Relaxed structures: amorphous Ta77Si23

A learned potential made each cell by melting and quenching, and DFT then relaxed it at 0 K.

A cell of the glass, with its volume free (Si23Ta76), relaxed in r2SCAN:
99
Lattice="11.9663 0 0 0 11.9663 0 0 0 11.9663" pbc="T T T"
Ta 11.361 1.619 0.247
Ta 5.09 1.156 0.345
Ta 2.333 1.413 0.421
Ta 2.198 8.679 0.438
Ta 6.341 10.377 0.498
Ta 1.617 4.1 0.757
Si 0.494 6.47 0.81
Si 7.096 2.553 0.857
Si 10.748 4.176 1.2
Si 5.608 6.083 1.548
Ta 0.992 11.064 1.535
Ta 4.714 8.48 1.644
Ta 4.895 3.65 1.937
Ta 8.014 4.881 1.88
Ta 9.226 2.134 2.033
Ta 3.928 11.251 2.1
Ta 2.944 6.499 2.235
Ta 10.129 6.731 2.192
Si 10.828 0.209 2.346
Ta 7.496 7.984 2.327
Ta 8.776 10.669 2.33
Ta 0.301 8.259 2.776
Ta 6.589 0.898 2.93
Ta 0.274 2.292 2.868
Ta 0.535 5.232 3.061
Si 6.206 10.236 3.053
Ta 3.274 1.626 3.155
Ta 2.537 9.457 3.506
Ta 3.017 4.191 3.843
Ta 10.096 4.255 3.841
Si 9.676 8.595 3.978
Ta 5.497 5.681 4.093
Ta 11.214 10.627 4.32
Ta 9.35 0.937 4.396
Ta 7.696 3.449 4.497
Ta 8.176 6.522 4.54
Ta 5.11 8.423 4.633
Ta 2.361 6.9 4.882
Ta 4.788 11.522 4.949
Ta 7.802 10.218 5.041
Ta 2.084 0.06 5.079
Ta 5.239 2.835 5.211
Ta 11.228 6.506 5.23
Ta 0.968 3.374 5.302
Si 0.62 8.801 5.396
Si 11.747 0.881 5.468
Si 7.045 0.826 5.659
Ta 2.911 9.653 6.239
Ta 10.392 2.819 6.271
Si 6.485 4.895 6.524
Ta 3.73 5.124 6.572
Ta 3.061 2.297 6.698
Ta 9.115 5.381 6.755
Ta 6.911 7.562 6.823
Ta 10.168 8.515 6.78
Ta 9.795 11.747 6.854
Si 4.141 7.655 7.043
Ta 0.367 10.635 7.332
Ta 7.745 2.706 7.399
Ta 0.194 4.729 7.437
Ta 1.31 7.346 7.418
Ta 5.454 10.033 7.391
Si 8.092 9.751 7.532
Ta 5.205 0.965 7.567
Ta 0.693 1.538 7.795
Si 2.74 11.611 7.971
Ta 7.64 0.088 8.477
Si 9.906 3.767 8.657
Ta 4.947 3.932 8.658
Ta 10.688 6.477 8.836
Si 3.199 6.176 8.899
Ta 5.61 6.98 9.135
Ta 7.713 5.159 9.156
Si 0.115 8.8 9.167
Ta 2.799 8.933 9.209
Si 8.473 7.705 9.389
Ta 9.89 10.171 9.353
Ta 10.352 1.086 9.498
Ta 2.194 3.901 9.509
Ta 3.499 1.377 9.731
Ta 6.825 9.607 9.78
Ta 6.6 2.241 10.011
Si 5.696 11.838 10.143
Si 0.919 1.781 10.26
Ta 1.05 6.51 10.287
Ta 0.917 11.181 10.283
Ta 11.632 4.018 10.522
Si 4.673 8.593 11.044
Ta 8.992 3.33 11.248
Si 3.978 3.408 11.319
Ta 3.516 10.858 11.306
Ta 8.204 0.315 11.444
Ta 6.339 4.609 11.4
Ta 3.787 6.113 11.444
Ta 9.446 6.085 11.485
Ta 6.813 7.293 11.621
Ta 11.526 8.638 11.698
Ta 8.853 9.102 11.821
Si 10.598 11.116 11.757

A cell of the glass, with its volume free (Si23Ta78), relaxed in r2SCAN:
101
Lattice="12.0372 0 0 0 12.0372 0 0 0 12.0372" pbc="T T T"
Ta 7.812 9.905 0.092
Si 2.442 11.14 0.22
Si 4.732 2.202 0.285
Ta 5.667 4.789 0.435
Ta 10.668 5.737 0.448
Ta 7.824 6.969 0.508
Ta 4.901 10.653 0.592
Ta 3.054 8.417 0.811
Si 0.196 3.803 1.122
Ta 2.857 3.8 1.217
Ta 7.295 0.889 1.409
Ta 10.543 1.739 1.358
Ta 8.472 3.856 1.427
Ta 10.391 8.523 1.418
Ta 1.166 6.317 1.472
Ta 0.228 11.53 1.527
Ta 3.094 0.975 2.003
Si 0.861 8.849 2.011
Ta 5.372 8.378 2.253
Ta 9.406 11.24 2.263
Si 6.808 10.554 2.377
Ta 3.961 5.903 2.545
Si 9.229 6.236 2.57
Ta 5.886 2.784 2.803
Si 5.248 0.112 2.944
Ta 6.673 5.951 2.868
Ta 2.947 10.411 2.915
Ta 0.881 2.324 3.125
Ta 8.084 8.66 3.195
Si 8.774 2.067 3.329
Ta 10.69 4.16 3.31
Si 3.352 3.126 3.602
Ta 11.477 7.095 3.713
Ta 1.518 5.016 3.847
Si 1.363 0.044 3.984
Ta 2.345 7.956 4.019
Ta 11.936 9.964 4.055
Ta 10.784 0.535 4.372
Ta 8.022 4.413 4.424
Ta 7.513 12.016 4.382
Ta 5.146 10.079 4.73
Ta 3.757 0.9 4.919
Ta 5.206 4.215 5.004
Ta 8.917 7.08 5.091
Si 3.514 6.029 5.215
Si 0.005 3.485 5.425
Ta 6.055 7.201 5.417
Ta 9.494 9.908 5.414
Ta 2.171 10.434 5.836
Ta 9.611 2.683 5.884
Ta 2.514 3.422 6.056
Ta 6.818 2.475 6.24
Si 5.886 0.138 6.345
Ta 10.504 5.469 6.346
Ta 0.758 1.167 6.362
Ta 11.716 8.261 6.41
Ta 1.314 6.038 6.601
Ta 3.62 8.153 6.6
Ta 8.765 0.259 6.786
Ta 7.03 9.866 6.778
Ta 7.478 5.171 7.061
Ta 11.516 10.929 7.298
Ta 4.471 5.219 7.54
Ta 4.054 1.829 7.692
Ta 4.355 10.737 7.666
Ta 8.924 7.645 7.827
Ta 11.674 3.683 8.024
Si 2.109 11.745 8.152
Ta 1.576 8.952 8.329
Ta 5.533 7.831 8.376
Si 2.125 4.419 8.517
Ta 8.616 2.995 8.615
Si 6 3.352 8.632
Ta 6.697 0.736 8.751
Ta 10.458 0.927 8.784
Si 9.598 5.368 8.885
Ta 11.985 6.479 8.969
Ta 8.77 10.284 9.041
Si 11.155 9.038 9.086
Ta 1.287 1.935 9.242
Ta 2.985 6.757 9.485
Ta 6.728 5.688 9.65
Ta 6.015 10.281 9.827
Si 7.441 8.201 10.1
Ta 3.398 9.655 10.2
Ta 3.802 0.5 10.349
Ta 3.915 3.765 10.316
Ta 0.844 11.049 10.252
Ta 9.768 7.582 10.656
Ta 10.717 3.286 10.791
Ta 1.168 4.75 10.944
Ta 8.812 0.739 11.11
Ta 6.939 2.81 11.059
Si 8.608 4.862 11.128
Si 6.253 0.288 11.245
Si 11.426 0.837 11.156
Ta 0.531 8.237 11.349
Ta 5.307 7.736 11.435
Ta 10.425 10.493 11.364
Si 3.343 5.926 11.937
Ta 1.517 1.827 12.006

A cell of the glass, with its volume free (Si23Ta76), relaxed in r2SCAN:
99
Lattice="11.959 0 0 0 11.959 0 0 0 11.959" pbc="T T T"
Ta 4.493 6.649 0.307
Ta 2.104 10.348 0.257
Ta 11.929 8.643 0.379
Si 10.74 4.082 0.501
Ta 7.55 6.417 0.468
Ta 10.197 6.585 0.483
Ta 5.25 11.853 0.531
Si 2.637 0.843 0.567
Ta 1.12 2.952 0.61
Ta 5.872 4.05 0.607
Ta 1.109 5.717 0.98
Si 2.441 8.015 1.312
Si 3.346 4.381 1.423
Ta 6.914 8.897 1.44
Si 11.108 11.099 1.429
Ta 10.204 1.837 1.582
Ta 8.354 11.28 1.625
Ta 8.372 4.218 1.943
Ta 9.841 9.085 2.336
Si 3.263 11.27 2.349
Ta 7.005 1.481 2.413
Ta 4.055 1.975 2.41
Si 11.61 7.263 2.61
Ta 1 0.625 2.711
Ta 5.84 6.207 2.677
Ta 11.085 4.768 2.94
Ta 4.332 8.947 2.882
Ta 0.912 9.679 2.978
Si 6.053 10.891 3.005
Si 6.155 3.663 3.234
Ta 8.916 6.698 3.294
Ta 1.799 3.268 3.369
Ta 2.107 6.623 3.497
Ta 10.077 0.041 3.714
Si 11.265 2.36 4.088
Si 6.903 8.127 4.122
Ta 3.986 4.72 4.198
Ta 8.58 2.875 4.518
Ta 7.212 0.242 4.845
Ta 3.411 11.749 4.798
Ta 8.982 9.814 4.936
Ta 4.933 2.294 5.101
Ta 6.954 5.277 5.149
Ta 2.528 8.966 5.131
Ta 4.775 7.064 5.244
Ta 11.549 7.676 5.181
Ta 0.328 4.515 5.373
Si 9.717 5.272 5.421
Ta 5.52 9.823 5.557
Ta 1.095 1.424 5.735
Ta 0.271 10.613 5.783
Si 2.73 3.519 6.082
Ta 2.309 6.224 6.255
Ta 8.595 7.444 6.313
Ta 9.954 0.242 6.405
Si 5.23 0.165 6.747
Ta 10.459 2.948 6.754
Ta 6.94 2.19 6.91
Si 3.885 8.562 7.187
Ta 4.889 4.627 7.348
Ta 2.779 11.032 7.364
Ta 7.622 11.076 7.36
Ta 11.154 6.127 7.511
Ta 10.448 9.127 7.605
Ta 7.992 4.698 7.747
Ta 6.311 7.271 7.743
Ta 1.259 8.392 7.74
Ta 3.52 1.879 7.925
Ta 0.972 3.7 8.037
Ta 0.534 0.791 8.401
Si 1.714 6.016 8.729
Ta 5.453 9.939 8.734
Si 8.167 9.107 8.817
Ta 8.686 1.857 8.918
Si 10.216 4.216 8.909
Ta 9.97 11.412 9.085
Ta 5.769 0.644 9.303
Ta 4.085 7.115 9.279
Si 6.349 3.095 9.381
Ta 8.965 6.726 9.49
Si 2.97 9.482 9.5
Ta 0.509 10.161 9.616
Si 11.339 7.781 9.817
Ta 6.116 5.475 10.039
Ta 3.072 0.004 10.099
Si 1.788 2.364 10.091
Ta 10.96 2.375 10.451
Ta 11.914 5.242 10.502
Ta 3.047 4.709 10.599
Ta 6.642 8.135 10.573
Ta 7.375 10.957 10.744
Ta 1.883 7.564 10.791
Ta 8.58 4.233 10.907
Ta 4.284 2.303 11.244
Ta 9.547 9.422 11.242
Ta 0.34 0.301 11.377
Si 9.6 0.281 11.478
Ta 4.506 9.305 11.54
Ta 7.447 1.787 11.648

A cell of the glass, with its volume free (Si23Ta78), relaxed in r2SCAN:
101
Lattice="12.0373 0 0 0 12.0373 0 0 0 12.0373" pbc="T T T"
Si 10.707 0.764 0.047
Ta 2.796 0.072 0.211
Ta 2.937 9.26 0.35
Ta 10.956 8.675 0.538
Ta 3.37 6.367 0.554
Ta 6.047 10.74 0.551
Ta 5.209 1.676 0.706
Ta 0.013 5.331 0.735
Ta 8.124 0.762 0.761
Ta 5.87 5.065 0.801
Ta 2.696 3.342 1.108
Ta 8.775 7.017 1.46
Si 1.166 7.545 1.478
Si 7.241 3.099 1.635
Si 9.439 4.566 1.782
Ta 6.003 8.102 1.89
Ta 8.489 9.814 1.933
Ta 1.054 0.824 2.072
Ta 10.719 11.247 2.071
Ta 11.595 3.121 2.242
Ta 1.111 10.072 2.513
Si 3.511 1.359 2.747
Ta 3.999 10.773 2.728
Ta 3.182 8.057 2.943
Ta 4.757 3.588 2.991
Ta 1.871 5.444 2.996
Si 4.699 6.097 2.965
Si 10.518 8.736 3.212
Si 8.678 0.242 3.303
Ta 6.223 1.181 3.276
Ta 7.248 5.276 3.384
Ta 10.674 5.972 3.494
Ta 6.639 10.436 3.69
Ta 8.869 2.921 3.785
Ta 1.742 2.877 4.113
Ta 8.089 7.825 4.123
Ta 0.746 7.841 4.215
Ta 11.118 1.025 4.261
Ta 2.191 0.293 4.789
Ta 5.174 8.218 4.815
Si 11.199 3.611 4.877
Ta 9.209 10.309 4.896
Ta 2.646 9.661 5.066
Ta 4.056 5.144 5.338
Ta 11.951 10.433 5.333
Ta 4.443 2.106 5.423
Ta 4.947 11.286 5.536
Ta 7.526 0.554 5.702
Ta 0.626 5.732 5.772
Si 6.76 6.263 5.775
Ta 10.438 7.821 5.778
Ta 6.817 3.575 5.86
Ta 9.36 5.193 5.955
Si 2.909 7.306 6.141
Si 10.303 0.015 6.509
Ta 7.055 9.351 6.547
Si 2.234 3.513 6.579
Ta 9.493 2.42 6.691
Ta 0.627 1.265 6.892
Si 1.798 10.946 7.135
Ta 0.88 8.439 7.352
Ta 11.729 3.871 7.498
Ta 4.101 9.398 7.583
Ta 5.149 6.652 7.729
Ta 3.653 0.676 7.802
Ta 4.456 3.523 7.896
Ta 8.111 6.87 7.93
Ta 9.667 9.23 7.978
Si 5.917 11.301 7.96
Ta 6.721 1.924 8.155
Ta 11.026 6.539 8.235
Ta 8.472 11.677 8.235
Ta 2.038 5.707 8.275
Ta 11.6 11.125 8.506
Si 6.609 4.698 8.626
Ta 9.061 4.248 9.008
Ta 1.898 2.993 9.111
Ta 11.144 1.734 9.391
Ta 6.81 9.223 9.392
Ta 1.98 9.898 9.614
Si 1.589 0.497 9.721
Ta 3.588 7.582 9.776
Si 11.371 9.043 9.898
Si 8.693 1.552 10.031
Ta 11.581 4.616 10.15
Ta 4.359 10.822 10.232
Ta 4.021 1.826 10.322
Ta 4.418 4.791 10.323
Ta 6.581 0.237 10.397
Ta 9.468 7.37 10.422
Ta 6.692 6.46 10.61
Ta 0.924 7.354 10.829
Ta 6.887 3.215 10.904
Ta 9.315 10.679 10.852
Si 1.927 4.878 10.965
Si 5.228 8.515 11.46
Ta 0.763 2.323 11.589
Si 8.629 5.176 11.584
Ta 0.308 10.965 11.57
Ta 9.845 3.04 11.821
Si 7.706 8.727 11.795

A cell of the glass, with its volume free (Si23Ta76), relaxed in r2SCAN:
99
Lattice="11.9534 0 0 0 11.9534 0 0 0 11.9534" pbc="T T T"
Si 0.415 7.206 0.334
Ta 8.962 3.019 0.507
Ta 1.802 4.981 0.552
Ta 4.884 4.79 0.809
Ta 9.851 7.595 0.818
Ta 10.928 4.862 0.86
Ta 2.872 7.652 0.87
Ta 2.922 10.53 0.956
Ta 3.132 2.525 1.054
Ta 6.303 2.249 1.231
Ta 5.57 9.536 1.316
Ta 7.844 5.394 1.513
Ta 9.081 10.074 1.625
Ta 1.09 0.633 1.769
Si 10.982 2.161 1.806
Ta 0.406 9.451 1.931
Si 5.117 7.101 1.986
Si 6.625 11.697 2.13
Ta 4.118 0.31 2.642
Ta 8.843 1.007 2.576
Si 0.945 3.583 2.626
Ta 0.611 6.479 2.824
Ta 7.481 7.939 2.836
Si 9.9 6.285 2.926
Si 4.763 3.237 3.053
Ta 3.158 5.292 3.053
Ta 7.329 3.58 3.321
Ta 3.004 8.494 3.348
Ta 10.179 3.913 3.685
Ta 10.778 11.119 3.987
Ta 1.75 11.202 3.956
Ta 2.638 2.129 4.057
Ta 5.723 5.938 4.132
Ta 7.961 10.65 4.172
Ta 6.186 1.21 4.256
Ta 11.616 1.701 4.326
Ta 9.912 8.49 4.28
Ta 5.204 10.19 4.28
Si 0.613 8.612 4.412
Ta 8.416 6.031 4.974
Ta 11.206 6.212 5.316
Ta 8.824 1.261 5.446
Ta 1.08 4.005 5.428
Si 4.541 7.959 5.453
Ta 4.446 3.97 5.596
Ta 2.144 6.637 5.602
Ta 7.122 8.434 5.835
Ta 3.958 0.197 5.906
Ta 7.368 3.753 5.951
Ta 2.521 9.505 6.048
Si 1.387 1.322 6.173
Si 0.196 10.843 6.218
Ta 9.563 10.294 6.527
Si 5.708 1.94 6.722
Ta 10.144 3.812 6.674
Si 6.312 5.973 6.691
Ta 6.788 11.438 6.653
Ta 11.901 8.361 6.972
Ta 10.945 0.985 7.219
Si 2.693 4.755 7.468
Ta 3.247 2.305 7.597
Ta 9.458 7.365 7.608
Ta 4.811 9.706 7.67
Ta 4.076 6.887 7.806
Ta 0.323 5.768 7.954
Ta 7.916 2.21 8.064
Si 7.732 9.426 8.073
Ta 1.932 11.61 8.13
Si 8.226 4.836 8.322
Ta 5.517 4.08 8.37
Ta 0.687 2.863 8.511
Ta 2.088 8.751 8.75
Ta 5.137 0.647 8.85
Ta 11.13 10.265 8.938
Ta 6.836 7.146 8.984
Ta 8.787 11.778 9.008
Si 11.778 0.751 9.734
Ta 10.049 2.941 9.812
Ta 6.278 10.283 9.939
Si 3.608 10.767 9.921
Ta 11.422 7.644 9.962
Ta 2.809 3.943 10.083
Ta 2.186 6.628 10.248
Si 4.871 5.911 10.284
Si 0.061 4.845 10.376
Ta 8.869 8.95 10.369
Ta 2.57 1.162 10.48
Ta 9.294 5.892 10.481
Ta 4.362 8.449 10.53
Ta 7.396 1.501 10.703
Ta 7.014 4.354 10.691
Si 4.914 2.551 10.904
Ta 1.134 10.603 10.918
Ta 0.428 2.538 11.616
Si 10.906 9.707 11.721
Si 7.743 11.111 11.742
Ta 5.111 0.069 11.809
Ta 10.164 0.261 11.799
Ta 6.901 7.379 11.813

A cell of the glass, with its volume free (Si23Ta78), relaxed in r2SCAN:
101
Lattice="12.0502 0 0 0 12.0502 0 0 0 12.0502" pbc="T T T"
Ta 10.329 4.185 0.03
Si 4.259 5.353 0.143
Ta 8.628 10.142 0.196
Ta 4.137 0.707 0.573
Ta 6.591 8.375 0.84
Ta 11.369 11.245 0.777
Ta 0.696 3.809 1.148
Ta 11.649 6.67 1.174
Ta 7.261 4.912 1.378
Si 8.713 2.75 1.606
Ta 1.515 1.126 1.655
Ta 6.182 2.211 1.671
Ta 3.486 3.472 1.694
Ta 3.899 9.109 1.653
Ta 2.407 6.639 1.755
Ta 5.853 11.146 2.108
Ta 10.937 1.748 2.33
Ta 10.353 9.055 2.258
Ta 8.512 0.199 2.379
Ta 5.103 6.396 2.412
Si 2.996 11.292 2.501
Si 7.958 9.752 2.752
Ta 8.241 7.052 2.935
Ta 10.197 4.572 2.994
Ta 1.239 9.407 2.983
Si 0.71 5.438 3.25
Si 11.129 11.31 3.26
Ta 3.727 1.358 3.643
Ta 1.131 2.974 3.82
Ta 5.954 8.755 3.821
Si 6.187 0.992 3.909
Si 7.575 4.791 3.973
Ta 10.955 7.144 4.042
Si 3.519 7.874 3.962
Ta 5.309 3.621 4.172
Ta 8.3 2.364 4.351
Ta 3.075 5.315 4.498
Ta 1.199 12.035 4.514
Ta 4.094 10.586 4.727
Si 10.84 2.684 4.783
Ta 8.709 8.652 5.098
Ta 7.408 11.201 5.075
Ta 11.523 9.646 5.223
Ta 5.98 6.458 5.261
Ta 1.328 7.419 5.28
Ta 10.203 0.239 5.47
Ta 11.931 4.889 5.595
Si 3.037 2.877 5.776
Ta 9.013 5.64 5.871
Si 1.998 9.938 6.149
Ta 5.43 1.462 6.412
Ta 7.099 3.78 6.647
Ta 6.343 9.161 6.654
Ta 2.739 0.487 6.822
Si 8.081 1.074 6.763
Ta 0.461 2.18 6.777
Ta 4.48 4.746 6.826
Ta 10.777 7.355 6.906
Ta 3.583 7.696 6.951
Ta 9.735 3.07 7.106
Ta 9.355 10.272 7.343
Si 4.53 10.896 7.258
Ta 0.207 11.431 7.298
Si 8.323 7.74 7.551
Ta 1.548 5.658 7.682
Si 10.981 5.107 8.041
Ta 0.553 8.718 8
Ta 6.084 6.662 8.146
Ta 6.756 11.415 8.348
Ta 3.149 2.924 8.473
Ta 10.266 0.829 8.57
Si 4.87 9.064 8.906
Si 6.145 4.2 9.033
Ta 2.491 10.27 9.045
Ta 7.439 1.976 9.104
Si 1.368 0.817 9.202
Ta 8.715 5.658 9.171
Ta 0.446 3.523 9.382
Ta 4.282 0.519 9.504
Ta 3.874 5.478 9.462
Si 2.145 7.446 9.505
Ta 9.949 8.497 9.495
Si 9.871 3.056 9.811
Ta 7.222 8.751 9.89
Si 8.784 11.07 9.867
Ta 11.5 10.828 10.113
Ta 11.638 6.624 10.164
Ta 6.465 6.083 10.934
Ta 5.069 3.063 11.15
Ta 2.422 2.324 11.177
Ta 1.776 5.378 11.215
Ta 4.057 7.724 11.236
Ta 5.078 10.302 11.218
Ta 11.854 1.551 11.347
Ta 7.74 3.565 11.277
Ta 6.695 0.443 11.406
Ta 2.011 11.454 11.529
Ta 9.289 1.016 11.662
Ta 1.36 8.652 11.708
Si 10.841 8.739 11.83
Ta 8.993 6.792 11.962
